Relaxed crystal structures

GaTe3Cl4 (P1), relaxed in r2SCAN+rVV10:
{"group": "P1", "cell": {"a": 8.146, "b": 10.9, "c": 7.099, "alpha": 75.82, "beta": 79.53, "gamma": 116.36}, "sites": [["Te", "1a", 0.262, 0.18, 0], ["Te", "1a", 0.7411, 0.0442, 0.1465], ["Te", "1a", 0.143, 0.8893, 0.0664], ["Te", "1a", 0.71, 0.7737, 0.1962], ["Te", "1a", 0.0005, 0.1344, 0.3439], ["Te", "1a", 0.8994, 0.7435, 0.4688], ["Ga", "1a", 0.3621, 0.6605, 0.8715], ["Cl", "1a", 0.1866, 0.5796, 0.19], ["Cl", "1a", 0.5843, 0.8939, 0.7928], ["Cl", "1a", 0.2075, 0.6402, 0.6538], ["Cl", "1a", 0.5279, 0.5469, 0.8546], ["Ga", "1a", 0.5598, 0.2768, 0.427], ["Cl", "1a", 0.726, 0.2971, 0.6363], ["Cl", "1a", 0.3333, 0.0416, 0.5348], ["Cl", "1a", 0.7409, 0.3549, 0.1093], ["Cl", "1a", 0.4, 0.3927, 0.444]]}

KGa3Te8Cl12 (R32), relaxed in r2SCAN+rVV10:
{"group": "R32", "cell": {"a": 13.296, "c": 15.117}, "sites": [["K", "3a", 0, 0, 0], ["Ga", "9e", 0.5195, 0, 0.5], ["Cl", "18f", 0.1809, 0.2012, 0.1305], ["Cl", "18f", 0.3853, 0.1201, 0.0552], ["Te", "6c", 0, 0, 0.659], ["Te", "18f", 0.2101, 0.1324, 0.5652]]}

InGa3Te8Cl12 (R32), relaxed in r2SCAN+rVV10:
{"group": "R32", "cell": {"a": 13.33, "c": 15.013}, "sites": [["In", "3a", 0, 0, 0], ["Ga", "9e", 0.5207, 0, 0.5], ["Cl", "18f", 0.1811, 0.2031, 0.1315], ["Cl", "18f", 0.3838, 0.1209, 0.0542], ["Te", "6c", 0, 0, 0.66], ["Te", "18f", 0.2097, 0.1322, 0.5657]]}

CsGa3Te8Cl12 (P1), relaxed in r2SCAN+rVV10:
{"group": "P1", "cell": {"a": 9.411, "b": 9.974, "c": 8.621, "alpha": 83.47, "beta": 88.34, "gamma": 84.18}, "sites": [["Cs", "1a", -0.0542, 0.0323, -0.0061], ["Ga", "1a", 0.4995, 0.0693, 0.9556], ["Ga", "1a", 1.0518, 0.4786, 0.0514], ["Ga", "1a", -0.0193, 0.9687, 0.4971], ["Cl", "1a", 0.2827, 0.1375, 0.8814], ["Cl", "1a", 1.0211, 0.315, 0.2367], ["Cl", "1a", 0.161, 0.9546, 0.3299], ["Cl", "1a", 0.6279, -0.0061, 0.7586], ["Cl", "1a", 0.9404, 0.668, 0.1206], ["Cl", "1a", 0.002, 0.7972, 0.6803], ["Cl", "1a", 0.5023, 0.9022, 1.1415], ["Cl", "1a", 0.9522, 0.418, 0.848], ["Cl", "1a", 0.7904, 0.9668, 0.3615], ["Cl", "1a", 0.6099, 0.2357, 0.0223], ["Cl", "1a", 0.2758, 0.5092, 0.0074], ["Cl", "1a", -0.0218, 0.1558, 0.6065], ["Te", "1a", 0.425, 0.7867, 0.5947], ["Te", "1a", 0.6143, 0.5933, 0.7394], ["Te", "1a", 0.6387, 0.4883, 0.296], ["Te", "1a", 0.6195, 0.2618, 0.4967], ["Te", "1a", 0.329, 0.6314, 0.3811], ["Te", "1a", 0.254, 0.4211, 0.5827], ["Te", "1a", 0.7986, 0.6084, 0.4901], ["Te", "1a", 0.3558, 0.2231, 0.403]]}

KGa2Te6Cl9 (P1), relaxed in r2SCAN+rVV10:
{"group": "P1", "cell": {"a": 9.842, "b": 10.041, "c": 6.925, "alpha": 85.44, "beta": 92.45, "gamma": 118.75}, "sites": [["K", "1a", 0.1312, -0.1362, 0.3323], ["Cl", "1a", 0.9384, 0.9042, 0.99], ["Ga", "1a", 0.5753, -0.0023, 0.3851], ["Cl", "1a", 0.4483, 0.1008, 0.5127], ["Cl", "1a", 0.6482, -0.1183, 0.6055], ["Cl", "1a", 0.4147, 0.8492, 0.1683], ["Cl", "1a", 0.7699, 0.1727, 0.2155], ["Ga", "1a", 0, 0.541, 0.7628], ["Cl", "1a", -0.0992, 0.303, 0.7122], ["Cl", "1a", -0.1374, 0.6451, 0.6328], ["Cl", "1a", 1.0236, 0.5719, 0.0759], ["Cl", "1a", 0.2306, 0.6676, -0.3666], ["Te", "1a", 0.4306, 0.4966, 0.3884], ["Te", "1a", 0.6731, 0.4559, 0.2383], ["Te", "1a", 0.1738, 0.267, 0.227], ["Te", "1a", 0.5178, 0.2622, -0.0545], ["Te", "1a", 0.6703, 0.7225, 1.1108], ["Te", "1a", 0.3034, 0.3553, 0.8657]]}

CsGa3Te8Cl12 (Pm), relaxed in r2SCAN+rVV10:
{"group": "Pm", "cell": {"a": 8.553, "b": 10.324, "c": 9.45, "beta": 86.03}, "sites": [["Cs", "1a", 0.0019, 0, -0.0522], ["Ga", "1a", 0.5, 0, 0.0149], ["Ga", "1a", -0.0398, 0, 0.5175], ["Ga", "1b", 0.0526, 0.5, -0.0195], ["Cl", "1a", 0.3164, 0, 0.1865], ["Cl", "1a", 0.3784, 0, 0.819], ["Cl", "2c", 0.6506, 0.171, 0.0284], ["Cl", "1a", 0.8762, 0, 0.3055], ["Cl", "1a", 0.753, 0, 0.667], ["Cl", "2c", 0.0959, 0.1735, 0.5611], ["Cl", "2c", 0.1848, 0.3204, 0.0159], ["Cl", "1b", 0.8469, 0.5, 0.1315], ["Cl", "1b", 1.0022, 0.5, 0.7589], ["Te", "2c", 0.6498, 0.338, 0.4766], ["Te", "2c", 0.4491, 0.3154, 0.7107], ["Te", "2c", 0.4226, 0.3217, 0.287], ["Te", "1b", 0.5797, 0.5, 0.868], ["Te", "1b", 0.2238, 0.5, 0.4093]]}

CsGa3Te8Cl12 (R32), relaxed in r2SCAN+rVV10:
{"group": "R32", "cell": {"a": 14.376, "c": 14.093}, "sites": [["Cs", "3a", 0, 0, 0], ["Ga", "9e", 0.5566, 0, 0.5], ["Cl", "18f", 0.1876, 0.2323, 0.199], ["Cl", "18f", 0.2939, 0.1221, 0.0429], ["Te", "6c", 0, 0, 0.6732], ["Te", "18f", 0.1929, 0.0712, 0.5699]]}

CsGa3Te8Cl12 (P1), no spin, relaxed in r2SCAN+rVV10:
{"group": "P1", "cell": {"a": 8.654, "b": 10.052, "c": 9.385, "alpha": 107.32, "beta": 86.56, "gamma": 94.38}, "sites": [["Cs", "1a", -0.0134, -0.0159, 0.0464], ["Ga", "1a", 0.5048, 0.0313, 0.9544], ["Ga", "1a", 0.9031, 0.5614, 0.1137], ["Ga", "1a", 0.0505, 1.0199, 0.5142], ["Cl", "1a", 0.3409, 0.1917, 0.9641], ["Cl", "1a", 0.9456, 0.6223, 0.3531], ["Cl", "1a", 0.2281, 0.9719, 0.3328], ["Cl", "1a", 0.6924, 0.0176, 0.7898], ["Cl", "1a", 0.7119, 0.685, 0.082], ["Cl", "1a", 0.0803, 0.9044, 0.6722], ["Cl", "1a", 0.3739, 0.8297, 0.9041], ["Cl", "1a", 0.8513, 0.3376, 1.0347], ["Cl", "1a", 0.8296, 0.9688, 0.4065], ["Cl", "1a", 0.6013, 0.0712, 0.1753], ["Cl", "1a", 0.1045, 0.6244, -0.0039], ["Cl", "1a", 0.076, 0.2432, 0.6416], ["Te", "1a", 0.7649, 0.5765, 0.6767], ["Te", "1a", 0.2364, 0.5648, 0.6184], ["Te", "1a", 0.5441, 0.4321, 0.8016], ["Te", "1a", 0.4479, 0.7169, 0.4905], ["Te", "1a", 0.7496, 0.3628, 0.415], ["Te", "1a", 0.2469, 0.3427, 0.3674], ["Te", "1a", 0.5336, 0.2168, 0.5462], ["Te", "1a", 0.4391, 0.5005, 0.2311]]}
